Relaxed structures from a DFT study of the aqueous oxidation of the Ge-Sn bond of GeH3-SnH3 (a cluster model of GeSn) by HO2⁻; 3 further explicit waters

They can include metastable forms and fragments. Learned potentials proposed many of the starting structures.

The reactants' complex (1 Ge, 13 H, 5 O and 1 Sn atoms, charge -1, singlet), relaxed in B3LYP-D4 in a continuum of water:
20
pbc="F F F"
Ge 0.28 0.585 2.372
Sn 1.588 2.069 0.671
O -1.6 -1.829 -0.165
O -0.635 -1.033 -0.924
O 1.705 -2.009 -0.242
O -1.72 1.365 -0.993
O -0.954 -1.863 -3.401
H -1.183 0.367 1.93
H 0.253 1.261 3.76
H 0.943 -0.799 2.535
H 1.784 1.306 -0.851
H 3.155 2.425 1.287
H 0.78 3.564 0.424
H -1.6 -1.392 0.704
H 0.807 -1.62 -0.491
H 1.897 -1.632 0.629
H -1.291 0.453 -0.958
H -1.637 1.702 -0.089
H -0.852 -1.539 -2.45
H -1.719 -1.379 -3.746

The products' complex (1 Ge, 13 H, 5 O and 1 Sn atoms, charge -1, singlet), relaxed in B3LYP-D4 in a continuum of water:
20
pbc="F F F"
Ge -0.98 -0.73 2.153
Sn -0.33 -1.376 -1.286
O -0.247 -0.147 0.629
O 2.284 0.548 0.836
O -1.096 2.239 -0.099
O -0.321 -2.383 -3.199
O 1.586 3.075 -0.167
H -2.382 -0.101 2.315
H -0.071 -0.307 3.328
H -1.101 -2.271 2.104
H -2.031 -1.475 -1.097
H 0.63 -2.564 -0.507
H 0.392 -0.019 -2.031
H 2.759 -0.006 0.199
H -1.489 2.12 -0.975
H -0.807 1.314 0.183
H 0.62 2.892 -0.208
H -0.688 -3.276 -3.117
H 1.323 0.245 0.774
H 1.951 2.223 0.163

An intermediate (1 Ge, 13 H, 5 O and 1 Sn atoms, charge -1, singlet), relaxed in B3LYP-D4 in a continuum of water:
20
pbc="F F F"
Ge -1.17 0.483 2.438
Sn 2.655 0.405 0.362
O -1.891 0.059 0.777
O -2.036 -1.383 0.695
O 0.19 -2.138 -0.561
O -0.187 -0.853 -2.978
O -0.713 1.309 -1.39
H -2.192 -0.001 3.475
H -1.058 2.008 2.333
H 0.175 -0.245 2.527
H 2.951 1.224 1.938
H 4.162 1.102 -0.344
H 1.69 1.822 -0.226
H -1.188 -1.662 0.233
H 0.069 -1.778 -1.474
H 0.944 -1.617 -0.207
H -0.413 -0.021 -2.487
H -0.999 -1.099 -3.445
H -1.158 0.849 -0.64
H 0.168 1.537 -1.027
